Relaxed point defects in AgHg2AlSe4 (I-42m)

Each is one defect in a periodic cell, named by the atoms that it adds and removes. Nearby atoms may have rearranged, and its site needn't be the most stable one. Unless it was free, the lattice is the bulk crystal's, which may come from another functional.

One interstitial S atom (Ag6Al6Hg12SSe24, charge +2), loosely relaxed in r2SCAN+rVV10:
49
Lattice="3.0326 -9.0979 -5.7746 3.0326 9.0979 -5.7746 9.0979 -3.0326 5.7746" pbc="T T T"
Hg 5.869 -3.168 -8.605
Hg 9.252 -1.142 -8.487
Se 7.443 -4.687 -7.08
Se 4.566 -1.411 -7.124
Se 4.53 4.74 -7.108
S 6.897 1.677 -7.036
Se 11.051 -1.791 -6.901
Al 5.991 -6.05 -5.764
Ag 9.018 -3.083 -5.751
Al 5.959 -0.034 -5.791
Ag 15.096 -2.999 -5.749
Al 12.078 0.012 -5.712
Ag 3.054 3.116 -5.704
Se 7.475 4.576 -4.586
Se 4.675 -4.517 -4.495
Se 7.459 -1.372 -4.534
Se 4.585 1.395 -4.459
Se 4.52 7.375 -4.461
Se 10.676 -4.66 -4.407
Se 13.507 -1.393 -4.408
Se 10.504 1.252 -4.379
Se 7.173 -7.587 -4.303
Hg 2.795 -5.666 -3.163
Hg 9.006 -6.121 -3.018
Hg 11.971 2.995 -3.026
Hg 6 3.085 -2.981
Hg 12.016 -2.978 -2.851
Hg 2.887 0.062 -2.905
Hg 5.946 -2.851 -2.845
Hg 8.748 -0.063 -2.634
Se 5.975 -7.455 -1.777
Se 7.803 -4.209 -1.499
Se 4.349 -1.501 -1.266
Se 10.53 -1.464 -1.285
Se 1.528 1.643 -1.277
Se 10.357 -7.605 -1.25
Se 7.477 1.71 -1.202
Se 10.54 4.357 -1.236
Ag 12.041 -6.004 0.004
Al 2.998 -3.038 -0.043
Al 9.128 -2.908 -0.015
Ag 5.931 0.08 0.125
Al 9.048 3.016 0.074
Ag 6.631 -5.745 0.189
Se 10.414 -4.414 1.322
Se 7.626 -1.577 1.298
Se 10.378 1.518 1.361
Hg 6.26 -3.321 2.707
Hg 8.91 0.01 3.025

One interstitial S atom (Ag6Al6Hg12SSe24, charge -1, atomic moments summing to 0.7 μB), relaxed in r2SCAN+rVV10:
49
Lattice="3.0326 -9.0979 -5.7746 3.0326 9.0979 -5.7746 9.0979 -3.0326 5.7746" pbc="T T T"
Hg 6.224 -3.006 -8.777
Se 4.754 -1.398 -7.176
Se 10.847 -1.323 -7.176
Se 4.763 4.742 -7.164
Se 7.471 -4.628 -7.074
Se 7.495 1.441 -7.056
Ag 9.142 -2.881 -5.936
Ag 3.137 3.116 -5.9
Al 5.949 -6.012 -5.832
Al 6.073 0.011 -5.789
Ag 3.176 -2.806 -5.705
Ag 9.079 3.055 -5.696
Se 7.307 -7.402 -4.544
Se 4.634 -4.588 -4.458
Se 10.7 -4.424 -4.514
Se 7.463 -1.446 -4.509
Se 4.563 1.364 -4.537
Se 7.444 4.705 -4.457
Se 4.721 7.597 -4.527
Se 13.536 -1.412 -4.413
Se 10.661 1.372 -4.405
Hg 5.889 3.094 -3.035
Hg 6.12 -9.025 -2.879
Hg 3.07 -6.087 -2.924
Hg 9.208 -6.061 -2.856
Hg 6.137 -3.076 -2.876
Hg 9.122 -0.173 -2.868
Hg 2.97 0.01 -2.881
Hg 12.119 -3.025 -2.838
Hg 11.96 3.018 -2.763
Hg 9.203 5.874 -2.781
Se 7.673 1.684 -1.652
Se 4.523 -1.557 -1.36
Se 7.703 -4.566 -1.349
Se 1.506 1.622 -1.34
Se 10.507 -1.666 -1.207
Se 10.382 4.279 -1.113
Se 10.612 -7.575 -0.98
Ag 6.111 0.031 -0.064
Al 9.096 -3.18 0.022
Al 3.089 -2.948 -0.023
Ag 12.004 6.021 -0.027
Al 9.127 -9.045 0.068
Al 8.836 2.785 0.236
Se 7.642 -1.884 1.296
Se 10.715 1.628 1.297
Se 10.47 -4.534 1.413
S 7.477 1.34 1.461
Hg 9.093 0.033 2.924

One interstitial S atom (Ag6Al6Hg12SSe24, charge +1, atomic moments summing to 0.7 μB), loosely relaxed in r2SCAN+rVV10:
49
Lattice="3.0326 -9.0979 -5.7746 3.0326 9.0979 -5.7746 9.0979 -3.0326 5.7746" pbc="T T T"
Ag 6.07 -0.048 -11.469
Hg 5.958 -3.162 -8.612
Hg 9.185 -0.58 -8.566
Se 7.461 -4.686 -7.067
Se 4.596 -1.435 -7.117
Se 4.514 4.756 -7.08
Se 10.884 -1.665 -7.009
S 6.533 1.85 -6.659
Ag 9.041 -3.078 -5.753
Al 12.113 -0.032 -5.775
Al 6.078 6.006 -5.772
Al 6.049 -6.091 -5.749
Ag 3.128 3.017 -5.686
Al 5.834 -0.042 -5.647
Se 4.692 -4.557 -4.495
Se 7.45 -1.375 -4.534
Se 7.482 4.544 -4.5
Se 7.379 -7.578 -4.449
Se 10.707 -4.665 -4.442
Se 13.518 -1.435 -4.44
Se 10.64 1.299 -4.437
Se 4.591 7.338 -4.445
Se 4.444 1.29 -4.235
Hg 2.688 -5.621 -3.214
Hg 9.021 -6.124 -3.011
Hg 11.965 3.073 -2.969
Hg 6.013 -2.921 -2.862
Hg 5.988 3 -2.926
Hg 12.043 -3.027 -2.843
Hg 8.952 -0.041 -2.81
Hg 2.754 -0.089 -2.668
Se 5.425 -7.272 -1.921
Se 7.81 -4.281 -1.454
Se 10.41 -7.647 -1.299
Se 10.55 -1.511 -1.285
Se 7.637 1.665 -1.3
Se 10.515 4.446 -1.259
Se 4.414 -1.598 -1.242
Se 1.479 1.68 -1.223
Ag 12.084 -6.074 -0.029
Al 9.152 -2.955 -0.005
Ag 6.069 0.047 0.013
Al 9.086 3.028 0.024
Ag 6.454 -5.856 0.082
Se 10.467 -4.464 1.305
Se 7.675 -1.605 1.297
Se 10.462 1.557 1.307
Hg 6.155 -3.186 2.746
Hg 8.991 0.045 2.924

One interstitial O atom (Ag6Al6Hg12OSe24, charge -2), loosely relaxed in r2SCAN+rVV10:
49
Lattice="3.0326 -9.0979 -5.7746 3.0326 9.0979 -5.7746 9.0979 -3.0326 5.7746" pbc="T T T"
Hg 6.049 -2.989 -8.685
Hg 9.242 -0.218 -8.724
Hg 6.043 3.175 -8.38
Se 7.553 1.319 -7.206
Se 7.462 -4.642 -7.136
Se 4.649 -1.411 -7.041
Se 4.861 4.878 -6.857
Se 10.759 -1.42 -6.837
Al 6.065 -6.036 -5.782
Al 6.111 0.041 -5.807
Ag 9.066 -3.122 -5.732
Al 12.165 0.037 -5.654
Se 4.661 1.472 -4.558
Se 4.599 -4.693 -4.482
Se 7.523 -1.355 -4.473
Se 7.497 4.391 -4.538
Se 4.442 7.54 -4.535
Se 7.464 -7.389 -4.447
Se 10.757 -4.649 -4.386
Se 13.663 -1.296 -4.355
Se 10.818 1.499 -4.331
Hg 3.008 0.011 -3.096
Hg 6.067 -3.056 -3.018
Hg 8.913 6.128 -2.997
Hg 12.223 -2.978 -2.907
Hg 9.084 0.105 -2.861
Hg 9.057 -6.046 -2.85
Hg 6.113 2.958 -2.842
Hg 12.239 3.019 -2.595
Se 4.431 -1.599 -1.585
Se 10.395 4.504 -1.379
Se 10.497 -7.713 -1.327
Se 7.667 -4.381 -1.326
Se 10.559 -1.586 -1.342
Se 1.684 1.594 -1.344
Se 7.635 1.561 -1.175
Ag 11.999 -12.041 -0.095
Ag 6.165 -6.218 -0.089
Ag 12.185 0.158 -0.141
Ag 12.087 -6.084 0.007
Al 9.139 -2.998 -0.021
Al 9.096 3.061 0.008
Ag 5.885 -0.146 0.067
Al 3.484 -2.595 0.448
Se 10.426 -4.502 1.291
Se 7.761 -1.626 1.306
Se 10.497 1.628 1.309
O 4.494 -1.608 1.478
Hg 9.133 -0.048 2.887

One interstitial O atom (Ag6Al6Hg12OSe24), loosely relaxed in r2SCAN+rVV10:
49
Lattice="3.0326 -9.0979 -5.7746 3.0326 9.0979 -5.7746 9.0979 -3.0326 5.7746" pbc="T T T"
Hg 8.984 -0.039 -8.627
Hg 6.29 -3.166 -8.413
Se 4.649 4.707 -7.163
Se 4.668 -1.432 -7.142
Se 10.737 -1.387 -7.14
Se 7.416 1.443 -7.063
Se 7.659 -4.769 -6.882
Ag 8.861 -2.602 -5.794
Al 5.953 0.059 -5.775
Al 6.003 6.091 -5.752
Al 6.101 -6.107 -5.663
Ag 14.969 -3.094 -5.672
Se 10.419 -4.39 -4.6
Se 10.666 1.455 -4.553
Se 4.636 -4.623 -4.495
Se 4.485 1.477 -4.51
Se 13.457 -1.376 -4.416
Se 7.386 4.65 -4.448
Se 4.552 7.438 -4.413
Se 7.461 -7.499 -4.295
Se 7.257 -1.286 -4.304
Hg 12.09 -3.203 -2.971
Hg 3.035 -6.061 -2.941
Hg 9.298 -6.105 -2.945
Hg 9.178 -0.01 -2.935
Hg 6.027 2.923 -2.927
Hg 6.05 -3.182 -2.78
Hg 3.099 -0.07 -2.842
Se 10.517 -1.661 -1.37
Se 10.436 4.432 -1.353
Se 10.603 -7.734 -1.333
Se 7.777 -4.496 -1.314
Se 7.701 1.6 -1.348
Se 4.485 -1.648 -1.235
Se 1.711 1.411 -1.076
Ag 12.058 0.088 -0.191
Ag 5.999 -5.964 -0.054
Al 9.094 -9.062 -0.036
Ag 12.083 -5.987 -0.021
Al 9.082 -2.993 0.007
Ag 6.023 0.116 0.028
Al 8.848 3.23 -0.037
Se 10.489 -4.402 1.343
Se 7.669 -1.567 1.307
O 9.513 2.563 1.424
Se 10.765 1.32 1.703
Hg 9.038 -6.066 2.831
Hg 6.045 -3.04 2.804
Hg 9.194 -0.341 3.098

One interstitial O atom (Ag6Al6Hg12OSe24, charge +2), loosely relaxed in r2SCAN+rVV10:
49
Lattice="3.0326 -9.0979 -5.7746 3.0326 9.0979 -5.7746 9.0979 -3.0326 5.7746" pbc="T T T"
Hg 9.03 0.026 -8.582
Hg 5.981 3.109 -8.626
Hg 6.32 -3.058 -8.435
Se 4.613 -1.441 -7.175
Se 10.7 -1.396 -7.087
Se 7.404 1.474 -7.081
Se 4.54 4.744 -7.104
Se 7.604 -4.765 -6.92
Ag 9.007 -2.856 -5.764
Al 5.962 0.031 -5.834
Al 6.002 6.099 -5.765
Al 6.038 -6.083 -5.65
Ag 15.049 -3.054 -5.672
Se 10.536 -4.516 -4.541
Se 7.333 -1.37 -4.468
Se 4.536 1.425 -4.496
Se 10.651 1.461 -4.511
Se 7.388 4.636 -4.475
Se 4.593 -4.62 -4.438
Se 13.499 -1.362 -4.432
Se 4.596 7.5 -4.409
Se 7.464 -7.478 -4.336
Hg 12.08 -3.053 -2.952
Hg 9.069 -0.02 -2.98
Hg 8.997 6.057 -2.958
Hg 9.19 -6.096 -2.865
Hg 3.108 -0.107 -2.864
Hg 6.07 2.921 -2.942
Hg 6.061 -3.098 -2.833
Se 10.473 -1.589 -1.361
Se 7.689 1.595 -1.354
Se 10.462 4.515 -1.356
Se 10.58 -7.713 -1.314
Se 7.728 -4.461 -1.318
Se 4.49 -1.639 -1.238
Se 1.709 1.442 -1.137
Ag 12.088 0.023 -0.094
Al 8.943 3.189 -0.095
Al 9.074 -9.046 -0.001
Ag 6.025 -5.984 -0.038
Ag 12.118 -6.012 0.005
Al 9.081 -2.994 0.003
Ag 6.031 0.126 0.036
Se 10.505 -4.41 1.308
Se 7.623 -1.587 1.297
O 9.655 2.424 1.284
Se 10.821 1.226 1.801
Hg 9.015 -6.001 2.807
Hg 9.048 -0.382 3.126

One interstitial O atom (Ag6Al6Hg12OSe24, charge -1, atomic moments summing to 0.8 μB), loosely relaxed in r2SCAN+rVV10:
49
Lattice="3.0326 -9.0979 -5.7746 3.0326 9.0979 -5.7746 9.0979 -3.0326 5.7746" pbc="T T T"
Hg 6.032 -3.017 -8.707
Hg 6.003 3.152 -8.448
Se 7.553 1.373 -7.179
Se 7.455 -4.643 -7.139
Se 4.664 -1.42 -7.055
Se 10.74 -1.423 -6.931
Se 4.895 4.875 -6.881
Al 6.066 -6.036 -5.78
Ag 9.079 -3.121 -5.757
Al 6.122 0.036 -5.821
Ag 9.137 2.947 -5.787
Al 12.135 0.022 -5.673
Se 4.679 1.488 -4.581
Se 4.608 -4.687 -4.481
Se 7.544 -1.359 -4.497
Se 7.5 4.517 -4.451
Se 4.506 7.519 -4.516
Se 7.483 -7.364 -4.422
Se 10.748 -4.643 -4.396
Se 13.627 -1.339 -4.396
Se 10.764 1.46 -4.342
Hg 6.177 -3.123 -3.053
Hg 2.992 0.11 -3.085
Hg 6.157 -9.252 -2.954
Hg 12.213 -2.99 -2.881
Hg 6.078 2.965 -2.853
Hg 9.094 -6.021 -2.827
Hg 9.071 0.047 -2.82
Hg 12.236 2.938 -2.642
Se 4.469 -1.616 -1.686
Se 10.39 4.388 -1.353
Se 10.491 -7.686 -1.276
Se 7.677 -4.401 -1.278
Se 10.569 -1.588 -1.304
Se 1.656 1.575 -1.296
Se 7.551 1.502 -1.167
Ag 12.21 0.184 -0.158
Ag 11.984 6.062 -0.087
Ag 12.101 -6.048 0.033
Al 9.146 -3.002 0.009
Al 9.05 2.996 0.043
Ag 5.863 -0.186 0.078
Al 3.519 -2.544 0.351
Se 10.44 -4.484 1.338
Se 7.767 -1.611 1.349
O 4.551 -1.431 1.283
Se 10.484 1.576 1.318
Hg 5.944 -2.955 2.825
Hg 9.12 -0.01 2.971

One interstitial O atom (Ag6Al6Hg12OSe24, charge +1, atomic moments summing to 0.7 μB), loosely relaxed in r2SCAN+rVV10:
49
Lattice="3.0326 -9.0979 -5.7746 3.0326 9.0979 -5.7746 9.0979 -3.0326 5.7746" pbc="T T T"
Hg 6.026 3.07 -8.658
Hg 9.006 -0.002 -8.604
Hg 6.311 -3.112 -8.428
Se 4.643 -1.441 -7.164
Se 10.721 -1.383 -7.112
Se 7.413 1.454 -7.068
Se 4.594 4.721 -7.127
Se 7.629 -4.773 -6.906
Ag 8.972 -2.777 -5.78
Al 5.958 0.039 -5.808
Al 6.006 6.093 -5.76
Al 6.062 -6.094 -5.658
Ag 15.03 -3.08 -5.68
Se 4.61 -4.625 -4.463
Se 10.492 -4.468 -4.55
Se 4.513 1.438 -4.499
Se 10.662 1.452 -4.517
Se 7.387 4.651 -4.453
Se 13.494 -1.365 -4.44
Se 7.315 -1.344 -4.416
Se 4.581 7.47 -4.411
Se 7.461 -7.496 -4.332
Hg 12.109 -3.104 -2.964
Hg 9.112 -0.023 -2.957
Hg 9.172 -6.074 -2.888
Hg 3.083 -0.09 -2.853
Hg 6.057 2.913 -2.942
Hg 6.047 -3.114 -2.826
Se 10.493 -1.63 -1.369
Se 7.696 1.596 -1.35
Se 10.45 4.479 -1.354
Se 10.566 -7.697 -1.331
Se 7.719 -4.463 -1.303
Se 4.48 -1.637 -1.241
Se 1.697 1.446 -1.12
Ag 12.078 0.038 -0.138
Al 8.9 3.207 -0.068
Al 9.085 -9.046 -0.015
Ag 6.008 -5.987 -0.019
Ag 12.11 -6.008 -0.013
Al 9.083 -2.996 0.006
Ag 6.037 0.107 0.03
Se 10.495 -4.415 1.318
Se 7.654 -1.574 1.305
O 9.604 2.501 1.351
Se 10.8 1.264 1.754
Hg 9.029 -6.033 2.825
Hg 6.011 -3.032 2.815
Hg 9.09 -0.324 3.121

One interstitial Fe atom (Ag6Al6FeHg12Se24, charge +2, atomic moments summing to 3.7 μB), relaxed in r2SCAN+rVV10:
49
Lattice="3.0326 -9.0979 -5.7746 3.0326 9.0979 -5.7746 9.0979 -3.0326 5.7746" pbc="T T T"
Hg 6.294 -2.938 -8.427
Se 10.612 -1.256 -7.072
Se 7.445 1.436 -7.083
Se 7.591 -4.684 -6.992
Se 4.605 -1.451 -7.045
Se 4.626 4.66 -7.026
Al 6.04 0.018 -5.791
Ag 9.095 2.998 -5.786
Al 6.088 -6.079 -5.746
Ag 9.096 -2.906 -5.722
Al 6.05 6.07 -5.725
Se 7.519 -7.533 -4.514
Se 4.689 -4.652 -4.452
Se 10.694 -4.572 -4.453
Se 13.589 -1.299 -4.463
Se 4.544 1.373 -4.514
Se 7.492 4.624 -4.46
Se 4.584 7.485 -4.476
Se 7.353 -1.438 -4.43
Se 10.771 1.494 -4.44
Hg 9.083 0.012 -3.158
Hg 12.389 -3.112 -3.063
Hg 5.838 3.089 -3.079
Hg 5.961 -8.996 -2.981
Hg 9.063 -6.057 -2.963
Hg 3.028 -0.092 -2.881
Hg 3.05 -5.957 -2.837
Hg 6.015 -3.076 -2.775
Hg 8.777 6.006 -2.647
Se 10.478 -7.641 -1.345
Se 7.685 -4.501 -1.318
Se 10.434 -1.62 -1.349
Se 1.686 1.597 -1.317
Se 7.76 1.651 -1.334
Se 10.515 4.544 -1.316
Se 4.438 -1.612 -1.246
Ag 12.123 -12.042 0.002
Al 9.094 -9.045 0
Ag 12.115 -6.149 0.024
Al 9.099 -3.115 -0.004
Ag 6.169 -0.036 -0.034
Ag 12.033 0.028 -0.015
Al 9.103 3.149 0.005
Fe 9.093 -0.007 0.091
Se 10.527 -4.494 1.307
Se 7.702 -1.697 1.358
Se 10.476 1.705 1.36
Hg 9.126 -6.012 2.965
Hg 9.098 -0.024 3.071

One interstitial Fe atom (Ag6Al6FeHg12Se24, charge +4, atomic moments summing to 3.8 μB), relaxed in r2SCAN+rVV10:
49
Lattice="3.0326 -9.0979 -5.7746 3.0326 9.0979 -5.7746 9.0979 -3.0326 5.7746" pbc="T T T"
Hg 8.726 0.005 -8.696
Hg 6.081 -3.08 -8.618
Se 10.815 -1.322 -7.243
Se 7.529 -4.704 -7.091
Se 4.643 -1.451 -7.116
Se 4.651 4.675 -7.053
Se 7.459 1.485 -7.024
Ag 9.105 -3.001 -5.859
Al 6.111 -6.09 -5.787
Al 6.049 -0.032 -5.807
Ag 3.067 3.013 -5.81
Ag 15.115 -2.98 -5.689
Al 12.147 0.027 -5.684
Ag 9.132 3.009 -5.723
Se 4.65 -4.699 -4.513
Se 10.777 -4.526 -4.533
Se 7.527 -1.411 -4.53
Se 4.59 1.35 -4.516
Se 7.427 4.591 -4.509
Se 4.604 7.421 -4.523
Se 13.558 -1.363 -4.403
Se 10.701 1.412 -4.433
Se 7.558 -7.51 -4.278
Fe 9.095 -9.089 -3.014
Hg 6.018 -2.976 -3.041
Hg 3.035 -0.136 -2.95
Hg 5.982 2.94 -2.968
Hg 9.071 -5.587 -2.922
Hg 9.053 -0.009 -2.868
Hg 12.143 3.01 -2.883
Hg 9.103 5.68 -2.885
Hg 3.039 -5.972 -2.841
Hg 12.164 -2.98 -2.822
Se 10.422 -7.735 -1.49
Se 7.655 1.635 -1.355
Se 4.523 -1.593 -1.33
Se 10.471 -1.587 -1.271
Se 7.548 -4.349 -1.241
Se 1.705 1.479 -1.23
Se 10.586 4.416 -1.219
Ag 12.124 -6.078 -0.017
Al 3.087 -2.993 -0.042
Al 9.062 -2.992 0.016
Ag 6.098 0.035 0.003
Al 9.061 3.008 -0.011
Se 10.449 -4.481 1.269
Se 10.556 1.63 1.251
Se 7.631 -1.552 1.51
Hg 9.505 -0.015 2.931

One interstitial Fe atom (Ag6Al6FeHg12Se24, atomic moments summing to 2.2 μB), relaxed in r2SCAN+rVV10:
49
Lattice="3.0326 -9.0979 -5.7746 3.0326 9.0979 -5.7746 9.0979 -3.0326 5.7746" pbc="T T T"
Hg 6.138 -2.954 -8.695
Hg 8.987 0.032 -8.669
Se 7.485 -4.604 -7.1
Se 4.661 -1.422 -7.089
Se 10.743 -1.254 -7.128
Se 7.444 1.453 -7.06
Se 4.689 4.619 -7.04
Ag 9.188 -3.016 -5.864
Al 6.048 -6.002 -5.803
Al 6.061 0.002 -5.768
Al 12.005 0.124 -5.654
Se 4.624 7.561 -4.551
Se 4.595 -4.595 -4.524
Se 10.776 -4.587 -4.48
Se 7.525 -1.423 -4.517
Se 4.632 1.385 -4.459
Se 7.386 -7.345 -4.375
Se 13.489 -1.319 -4.448
Se 7.405 4.618 -4.435
Se 10.59 1.481 -4.323
Hg 6.075 -3.013 -2.96
Hg 3.062 -6.036 -2.91
Hg 9.11 -5.902 -2.94
Hg 12.194 -2.981 -2.854
Hg 3.046 -0.113 -2.95
Hg 6.022 2.986 -2.854
Hg 9.188 5.864 -2.949
Hg 9.01 -0.035 -2.795
Hg 12.167 2.966 -2.805
Se 10.323 -7.707 -1.36
Se 7.64 -4.432 -1.334
Se 4.465 -1.642 -1.327
Se 10.519 -1.642 -1.306
Se 1.731 1.566 -1.32
Se 7.633 1.619 -1.248
Se 10.565 4.388 -1.241
Ag 12.039 -11.973 -0.064
Ag 12.056 -6.103 -0.138
Ag 6.048 -6.025 0.006
Al 9.108 -3.078 -0.028
Al 3.039 -3.008 0.013
Ag 12.111 -0.011 0.007
Al 9.1 3.008 0.029
Ag 5.827 0.147 0.059
Se 7.593 -1.564 0.986
Se 10.469 -4.516 1.291
Se 10.566 1.656 1.336
Hg 9.275 -0.083 2.819
Fe 6.754 -0.691 3.061

One interstitial Fe atom (Ag6Al6FeHg12Se24, charge +1, atomic moments summing to 2.9 μB), loosely relaxed in r2SCAN+rVV10:
49
Lattice="3.0326 -9.0979 -5.7746 3.0326 9.0979 -5.7746 9.0979 -3.0326 5.7746" pbc="T T T"
Hg 6.245 -2.948 -8.418
Se 4.592 -1.378 -7.113
Se 10.625 -1.259 -7.071
Se 7.443 1.454 -7.087
Se 7.565 -4.71 -7.032
Se 4.616 4.642 -7.038
Ag 9.069 -2.924 -5.76
Al 6.014 0.038 -5.806
Al 6.051 6.071 -5.76
Al 6.106 -6.088 -5.728
Ag 3.089 -3.042 -5.748
Ag 15.122 -3.019 -5.715
Se 7.538 -7.553 -4.511
Se 10.691 -4.587 -4.529
Se 7.333 -1.437 -4.476
Se 13.531 -1.366 -4.451
Se 4.577 1.445 -4.518
Se 10.759 1.506 -4.486
Se 7.475 4.633 -4.475
Se 4.612 7.461 -4.452
Se 4.684 -4.669 -4.449
Hg 9.072 0.014 -3.19
Hg 5.963 -8.992 -2.965
Hg 9.167 -6.129 -3.004
Hg 3.001 -5.996 -2.881
Hg 12.103 -2.995 -2.935
Hg 3.042 -0.029 -2.931
Hg 6.024 2.978 -2.944
Hg 6.02 -3.072 -2.781
Hg 8.79 6.028 -2.689
Se 7.728 -4.538 -1.413
Se 10.388 -1.567 -1.362
Se 10.534 4.552 -1.396
Se 10.519 -7.63 -1.278
Se 4.426 -1.597 -1.285
Se 7.812 1.602 -1.349
Se 1.698 1.527 -1.221
Al 9.084 -3.122 -0.074
Al 9.13 3.168 -0.072
Al 9.108 -9.047 0.01
Ag 6.064 -6.04 -0.049
Ag 6.197 -0.052 -0.028
Ag 11.962 0.043 0.025
Fe 9.065 0.033 0.579
Se 10.533 -4.458 1.276
Se 7.649 -1.804 1.301
Se 10.524 1.832 1.322
Hg 9.163 -6.037 2.911
Hg 9.141 -0.064 3.175

One interstitial Fe atom (Ag6Al6FeHg12Se24, charge +3, atomic moments summing to 4.5 μB), relaxed in r2SCAN+rVV10:
49
Lattice="3.0326 -9.0979 -5.7746 3.0326 9.0979 -5.7746 9.0979 -3.0326 5.7746" pbc="T T T"
Hg 6.377 -2.924 -8.363
Se 4.593 -1.471 -7.079
Se 10.618 -1.23 -7.088
Se 7.468 1.427 -7.078
Se 7.625 -4.724 -6.982
Se 4.643 4.665 -7.02
Ag 9.112 -2.891 -5.761
Al 6.037 0.002 -5.829
Ag 9.105 2.994 -5.778
Al 6.084 -6.08 -5.726
Ag 3.013 -3.086 -5.728
Al 6.054 6.078 -5.71
Se 4.52 1.349 -4.564
Se 7.521 -7.51 -4.48
Se 4.677 -4.64 -4.456
Se 10.685 -4.584 -4.471
Se 7.302 -1.5 -4.461
Se 13.609 -1.26 -4.466
Se 7.503 4.622 -4.457
Se 4.556 7.477 -4.482
Se 10.79 1.517 -4.427
Hg 9.068 -0.031 -3.348
Hg 12.489 -3.174 -3.184
Hg 5.764 3.116 -3.173
Hg 5.939 -9.003 -3.011
Hg 9.034 -6.001 -2.948
Hg 3.083 -0.125 -2.888
Hg 3.083 -5.96 -2.808
Hg 5.973 -3.106 -2.736
Hg 8.723 5.951 -2.573
Se 10.398 -1.567 -1.37
Se 7.788 1.587 -1.373
Se 10.446 -7.58 -1.318
Se 7.682 -4.466 -1.278
Se 1.731 1.553 -1.297
Se 10.511 4.517 -1.288
Se 4.459 -1.596 -1.203
Ag 12.107 -12.029 0.004
Al 9.091 -9.031 0.003
Al 9.111 -3.089 0.016
Ag 6.161 0.017 -0.004
Fe 9.09 0 0.005
Ag 12.031 0.044 -0.04
Al 9.081 3.118 0.005
Se 10.521 -4.468 1.328
Se 7.766 -1.584 1.369
Se 10.396 1.592 1.368
Hg 9.148 -6 2.993
Hg 9.078 -0.037 3.282

One interstitial N atom (Ag6Al6Hg12NSe24, charge -3), loosely relaxed in r2SCAN+rVV10:
49
Lattice="3.0326 -9.0979 -5.7746 3.0326 9.0979 -5.7746 9.0979 -3.0326 5.7746" pbc="T T T"
Hg 6.024 -3.125 -9.025
Se 10.982 -1.256 -7.257
Se 4.854 4.752 -7.276
Se 7.427 -4.559 -7.211
Se 4.839 -1.392 -7.248
Se 7.522 1.471 -7.043
Ag 9.106 -2.731 -6.181
Ag 3.308 3.018 -6.095
Al 5.929 -5.899 -5.88
Al 6.114 0.02 -5.78
Ag 9.094 3.137 -5.65
Ag 3.299 -2.579 -5.603
Al 12.152 0.024 -5.571
Se 10.598 -4.486 -4.801
Se 7.218 -7.33 -4.595
Se 4.702 7.585 -4.56
Se 7.469 -1.477 -4.495
Se 4.6 1.347 -4.499
Se 4.653 -4.531 -4.412
Se 7.529 4.845 -4.398
Se 13.427 -1.588 -4.329
Se 10.551 1.294 -4.339
N 10.467 -7.726 -3.931
Hg 3.053 -6.197 -3.083
Hg 5.987 3.155 -3.11
Hg 6.137 -9.033 -2.893
Hg 11.935 -3.424 -2.917
Hg 9.319 -6.401 -2.707
Hg 6.176 -3.129 -2.72
Hg 8.998 -0.193 -2.695
Hg 2.946 0.047 -2.74
Hg 11.868 2.977 -2.747
Se 7.638 1.73 -1.557
Se 1.426 1.831 -1.461
Se 7.861 -4.703 -1.389
Se 10.597 -1.759 -1.292
Se 4.57 -1.504 -1.303
Se 10.419 4.324 -1.111
Se 10.698 -7.575 -0.508
Al 3.108 -2.952 -0.05
Al 9.17 -3.2 -0.01
Ag 6.103 0.28 0.138
Al 8.383 2.376 0.686
Se 10.648 1.564 0.925
Se 7.623 -1.779 0.97
Se 10.471 -4.476 1.495
Hg 6.678 -3.069 2.955
Hg 8.803 0.183 2.972
Ag 9.024 -2.984 5.589

One interstitial N atom (Ag6Al6Hg12NSe24, charge -1), loosely relaxed in r2SCAN+rVV10:
49
Lattice="3.0326 -9.0979 -5.7746 3.0326 9.0979 -5.7746 9.0979 -3.0326 5.7746" pbc="T T T"
Hg 6.345 -3.13 -8.615
Se 4.729 -1.521 -7.121
Se 10.776 -1.353 -7.122
Se 7.441 1.404 -7.066
Se 4.728 4.639 -7.058
Se 7.619 -4.675 -6.927
Al 6.026 -6.036 -5.785
Ag 9.087 -2.764 -5.781
Al 6.061 -0.056 -5.769
Ag 3.043 2.625 -5.782
Al 12.075 0.066 -5.711
Ag 8.968 3.025 -5.668
Se 7.45 -7.424 -4.466
Se 4.589 -4.616 -4.51
Se 10.477 -4.544 -4.452
Se 4.715 7.656 -4.497
Se 7.469 -1.365 -4.367
Se 13.476 -1.387 -4.412
Se 4.643 1.233 -4.368
Se 10.646 1.443 -4.376
Se 7.422 4.758 -4.405
Hg 12.203 -3.247 -2.951
Hg 5.94 3.086 -3.021
Hg 6.123 -9.032 -2.856
Hg 3.046 -6.064 -2.908
Hg 6.012 -3.04 -2.916
Hg 9.021 -6.019 -2.789
Hg 2.8 -0.012 -2.79
Hg 9.224 5.957 -2.783
Hg 9.118 0.046 -2.704
Hg 12.046 2.981 -2.679
Se 10.457 -1.792 -1.372
Se 4.42 -1.563 -1.359
Se 7.512 1.655 -1.383
Se 1.476 1.787 -1.385
Se 10.438 -7.649 -1.263
Se 7.537 -4.446 -1.244
Se 10.367 4.35 -1.118
Ag 12.062 -12.083 -0.026
Ag 12.029 -5.962 -0.013
Al 8.986 -3.037 0.047
Al 3.03 -2.935 -0.003
Ag 6.035 -0.003 0.016
Al 8.786 2.941 0.178
Se 11.336 1.835 0.879
Se 10.357 -4.48 1.386
Se 7.624 -1.611 1.37
N 9.561 1.877 1.404
Hg 9.12 0.248 2.703
